Relaxed point defects in FeCrMnSi3Al3 (C2/m)

Each is one defect in a periodic cell, named by the atoms that it adds and removes. Nearby atoms may have rearranged, and its site needn't be the most stable one. Unless it was free, the lattice is the bulk crystal's, which may come from another functional.

One interstitial H atom (Al18Cr6Fe6HMn6Si18, net moment 1 μB), relaxed in r2SCAN with the lattice free:
55
Lattice="-0.0109 0.0035 7.9976 6.3853 6.3951 8.0029 -6.4111 6.399 7.9979" pbc="T T T"
Al 1.053 2.175 3.192
Al -1.089 2.145 4.788
Cr 1.04 2.167 6.197
Fe -1.104 4.283 6.21
Mn 3.187 4.268 6.216
Si -1.079 2.143 7.323
Si -3.236 4.282 7.318
Si 1.064 4.281 7.319
Si 1.032 2.148 8.655
Si -1.106 4.279 8.673
Si 3.206 4.281 8.666
Si -3.198 6.415 8.671
Si 1.035 6.408 8.657
Si 5.291 6.409 8.683
Cr -1.078 2.149 9.795
Mn -3.245 4.278 9.772
Fe 1.059 4.284 9.778
Fe -5.338 6.41 9.783
Cr -1.079 6.414 9.798
Mn 3.148 6.411 9.783
Al -1.087 4.279 11.167
Al 3.148 4.286 11.171
Al -3.226 6.41 11.183
Al 1.049 6.402 11.197
Al 5.301 6.41 11.185
Al -1.096 8.544 11.18
Al 3.177 8.537 11.187
Al -3.187 4.276 12.802
Al 1.041 4.287 12.82
Al -1.098 6.41 12.781
Al 3.172 6.412 12.81
Al -5.335 6.507 12.805
Al 1.051 8.506 12.815
Al -3.237 8.553 12.797
Mn -3.206 6.414 14.198
Cr 1.02 6.411 14.193
Fe 5.293 6.409 14.211
Fe -1.115 8.55 14.2
Mn 3.178 8.562 14.206
Cr 1.027 10.671 14.193
Si -5.349 6.43 15.298
Si -1.09 6.417 15.329
Si 3.146 6.416 15.313
Si -3.263 8.548 15.32
Si 1.052 8.534 15.311
Si -1.103 10.68 15.322
Si 1.017 10.682 16.63
Si -1.124 8.548 16.676
Si 3.196 8.542 16.664
Fe 1.051 8.541 17.772
Mn -3.261 8.55 17.783
Cr -1.087 10.677 17.799
Al 1.068 10.639 19.088
H 0.617 11.104 20.691
Al -1.203 10.663 20.784
